Relaxed structures from a DFT study of these cases:
- the sublimation Ga2(C3H7S)6(s) → Ga2(C3H7S)6(g) (C3H7S has SMILES CC(C)[S-]); molecular crystal, 1 formula unit per primitive cell, hypothetical packing copied from the Al analogue, an ordered model of a disordered crystal
- the sublimation 1/2 Ga2(C3H7S)6(s) → GaC9H21S3(g) (C3H7S has SMILES CC(C)[S-]); molecular crystal, 1 formula unit per primitive cell, hypothetical packing copied from the Al analogue, an ordered model of a disordered crystal
- solid Ga2(C3H7S)6 (C3H7S has SMILES CC(C)[S-]); molecular crystal, 1 formula unit per primitive cell, hypothetical packing copied from the Al analogue, an ordered model of a disordered crystal
- gaseous Ga2(C3H7S)6 (C3H7S has SMILES CC(C)[S-]); 1 formula unit per primitive cell, hypothetical packing copied from the Al analogue, an ordered model of a disordered crystal
- gaseous GaC9H21S3, the monomer of Ga2(C3H7S)6 (C3H7S has SMILES CC(C)[S-]); 1 formula unit per primitive cell, hypothetical packing copied from the Al analogue, an ordered model of a disordered crystal

They can include metastable forms, forms that only their symmetry keeps from distorting, and reference structures, such as a clean host or a free molecule. Many lattices were held, and may come from another functional.

The crystal (Ga2(C3H7S)6), relaxed in rev-vdW-DF2 with the lattice free:
{"group": "P-1", "cell": {"a": 8.953, "b": 9.366, "c": 10.141, "alpha": 108.33, "beta": 91.04, "gamma": 118.38}, "sites": [["C", "2i", 0.0108, 0.0929, 0.6956], ["C", "2i", 0.0654, 0.999, 0.7666], ["C", "2i", 0.1699, 0.1149, 0.917], ["C", "2i", 0.2788, 0.7109, 0.9286], ["C", "2i", 0.3195, 0.8233, 0.0853], ["C", "2i", 0.3263, 0.5699, 0.9047], ["C", "2i", 0.3606, 0.6731, 0.4384], ["C", "2i", 0.4087, 0.5796, 0.3093], ["C", "2i", 0.4814, 0.1926, 0.4428], ["Ga", "2i", 0.0695, 0.6509, 0.6521], ["H", "2i", 0.0512, 0.1183, 0.2312], ["H", "2i", 0.0531, 0.8462, 0.2354], ["H", "2i", 0.0786, 0.9966, 0.4069], ["H", "2i", 0.0946, 0.1633, 0.9826], ["H", "2i", 0.1242, 0.1977, 0.676], ["H", "2i", 0.2057, 0.0436, 0.9669], ["H", "2i", 0.2417, 0.7435, 0.1451], ["H", "2i", 0.2528, 0.4828, 0.9606], ["H", "2i", 0.2898, 0.2288, 0.9153], ["H", "2i", 0.2917, 0.9295, 0.101], ["H", "2i", 0.2938, 0.7349, 0.4084], ["H", "2i", 0.2955, 0.4816, 0.2231], ["H", "2i", 0.2967, 0.4905, 0.7914], ["H", "2i", 0.35, 0.796, 0.8701], ["H", "2i", 0.3885, 0.0929, 0.4811], ["H", "2i", 0.4157, 0.2548, 0.4117], ["H", "2i", 0.458, 0.8818, 0.1302], ["H", "2i", 0.4659, 0.6296, 0.9454], ["H", "2i", 0.4721, 0.5147, 0.3386], ["H", "2i", 0.484, 0.8733, 0.6513], ["H", "2i", 0.4985, 0.3232, 0.7314], ["S", "2i", 0.0428, 0.6069, 0.8562], ["S", "2i", 0.1972, 0.9238, 0.6566], ["S", "2i", 0.2039, 0.5083, 0.507]]}

A free molecule (18 C, 2 Ga, 42 H and 6 S atoms), relaxed in rev-vdW-DF2:
68
pbc="F F F"
H 4.521 1.666 -3.085
H 2.89 1.855 -3.795
H 3.169 0.647 -2.52
H 4.576 4.149 -2.513
H 3.3 4.865 -1.487
H 2.938 4.404 -3.172
H 3.004 2.444 4.75
H 4.286 1.569 3.872
H 2.821 0.701 4.402
H 2.485 3.618 1.2
H 4.077 3.339 1.958
H 2.781 4.156 2.877
H -4.521 -1.666 3.085
H -2.89 -1.855 3.795
H -3.169 -0.647 2.52
H -4.576 -4.149 2.513
H -3.3 -4.865 1.487
H -2.938 -4.404 3.172
H -2.485 -3.618 -1.2
H -4.077 -3.339 -1.958
H -2.781 -4.156 -2.877
H -3.004 -2.444 -4.75
H -4.286 -1.569 -3.872
H -2.821 -0.701 -4.402
H 3.963 -2.878 -0.304
H 3.695 -1.124 -0.421
H 3.463 -2.161 -1.859
H 2 -4.499 -0.397
H 1.483 -3.8 -1.955
H 0.337 -3.89 -0.581
H -3.963 2.878 0.304
H -3.695 1.124 0.421
H -3.463 2.161 1.859
H -2 4.499 0.397
H -1.483 3.8 1.955
H -0.337 3.89 0.581
H 3.641 2.477 -0.871
H 1.425 2.036 2.835
H -3.641 -2.477 0.871
H -1.425 -2.036 -2.835
H 1.743 -2.241 0.703
H -1.743 2.241 -0.703
S 1.3 2.735 -1.413
S 2.864 0.63 1.496
S -1.3 -2.735 1.413
S -2.864 -0.63 -1.496
S 0.827 -1.032 -1.187
S -0.827 1.032 1.187
C 3.44 1.657 -2.861
C 3.501 4.118 -2.269
C 3.196 1.655 4.005
C 2.991 3.359 2.143
C -3.44 -1.657 2.861
C -3.501 -4.118 2.269
C -2.991 -3.359 -2.143
C -3.196 -1.655 -4.005
C 3.332 -2.102 -0.767
C 1.384 -3.711 -0.861
C -3.332 2.102 0.767
C -1.384 3.711 0.861
C 3.114 2.714 -1.811
C 2.518 2.013 2.684
C -3.114 -2.714 1.811
C -2.518 -2.013 -2.684
C 1.875 -2.347 -0.386
C -1.875 2.347 0.386
Ga 1.239 1.009 0.006
Ga -1.239 -1.009 -0.006

A free molecule (18 C, 2 Ga, 42 H and 6 S atoms), relaxed in rev-vdW-DF2:
68
pbc="F F F"
H 1.959 -3.865 2.846
H 3.585 -3.138 2.744
H 2.695 -3.529 1.253
H 1.116 -1.954 4.302
H 1.292 -0.264 3.749
H 2.73 -1.188 4.258
H 3.209 2.697 -4.367
H 3.406 3.828 -3.002
H 1.773 3.441 -3.609
H 4.012 0.361 -1.511
H 4.75 1.966 -1.728
H 4.519 0.889 -3.136
H -1.959 3.865 -2.846
H -3.585 3.138 -2.744
H -2.695 3.529 -1.253
H -1.116 1.954 -4.302
H -1.292 0.264 -3.749
H -2.73 1.188 -4.258
H -4.012 -0.361 1.511
H -4.75 -1.966 1.728
H -4.519 -0.889 3.136
H -3.209 -2.697 4.367
H -3.406 -3.828 3.002
H -1.773 -3.441 3.609
H -0.224 4.505 1.971
H 1.084 3.322 1.738
H 0.009 3.194 3.159
H -2.666 3.805 1.669
H -2.468 2.465 2.828
H -3.062 2.14 1.167
H 0.224 -4.505 -1.971
H -1.084 -3.322 -1.738
H -0.009 -3.194 -3.159
H 2.666 -3.805 -1.669
H 2.468 -2.465 -2.828
H 3.062 -2.14 -1.167
H 0.972 -1.809 1.809
H 2.023 1.08 -2.855
H -0.972 1.809 -1.809
H -2.023 -1.08 2.855
H -0.845 2.812 0.222
H 0.845 -2.812 -0.222
S 3.042 -0.595 1.354
S 1.921 2.468 -0.881
S -3.042 0.595 -1.354
S -1.921 -2.468 0.881
S -0.444 0.801 1.502
S 0.444 -0.801 -1.502
C 2.585 -3.155 2.281
C 1.762 -1.258 3.738
C 2.772 3.025 -3.41
C 4.073 1.229 -2.186
C -2.585 3.155 -2.281
C -1.762 1.258 -3.738
C -4.073 -1.229 2.186
C -2.772 -3.025 3.41
C 0.049 3.444 2.087
C -2.37 2.748 1.767
C -0.049 -3.444 -2.087
C 2.37 -2.748 -1.767
C 1.954 -1.765 2.312
C 2.701 1.845 -2.443
C -1.954 1.765 -2.312
C -2.701 -1.845 2.443
C -0.93 2.583 1.295
C 0.93 -2.583 -1.295
Ga 1.524 0.542 0.191
Ga -1.524 -0.542 -0.191

A free molecule (9 C, 1 Ga, 21 H and 3 S atoms), relaxed in rev-vdW-DF2:
34
pbc="F F F"
H -3.116 -3.411 -2.521
H -1.607 -3.162 -3.436
H -2.773 -1.823 -3.263
H -1.827 -4.171 -0.46
H -0.547 -3.14 0.228
H -0.282 -3.962 -1.334
H -1.118 2.823 3.487
H -2.514 1.933 2.815
H -1.205 2.49 1.739
H -0.408 -0.732 4.542
H -2.041 -0.017 4.493
H -0.675 0.932 5.132
H 3.173 3.115 -2.863
H 1.94 3.866 -1.812
H 3.493 3.326 -1.122
H 3.636 0.616 -2.716
H 3.983 0.763 -0.969
H 2.752 -0.394 -1.544
H -2.346 -1.733 -0.81
H 0.394 0.911 2.851
H 1.314 1.508 -2.318
S -0.31 -1.029 -1.92
S -1.205 -0.534 1.746
S 1.365 1.739 0.093
Ga -0.039 0.051 -0.024
C -2.321 -2.682 -2.748
C -1.031 -3.449 -0.709
C -1.426 2.078 2.733
C -0.968 0.197 4.366
C 2.713 3.086 -1.862
C 3.184 0.604 -1.709
C -1.626 -2.26 -1.456
C -0.691 0.763 2.975
C 2.129 1.699 -1.602
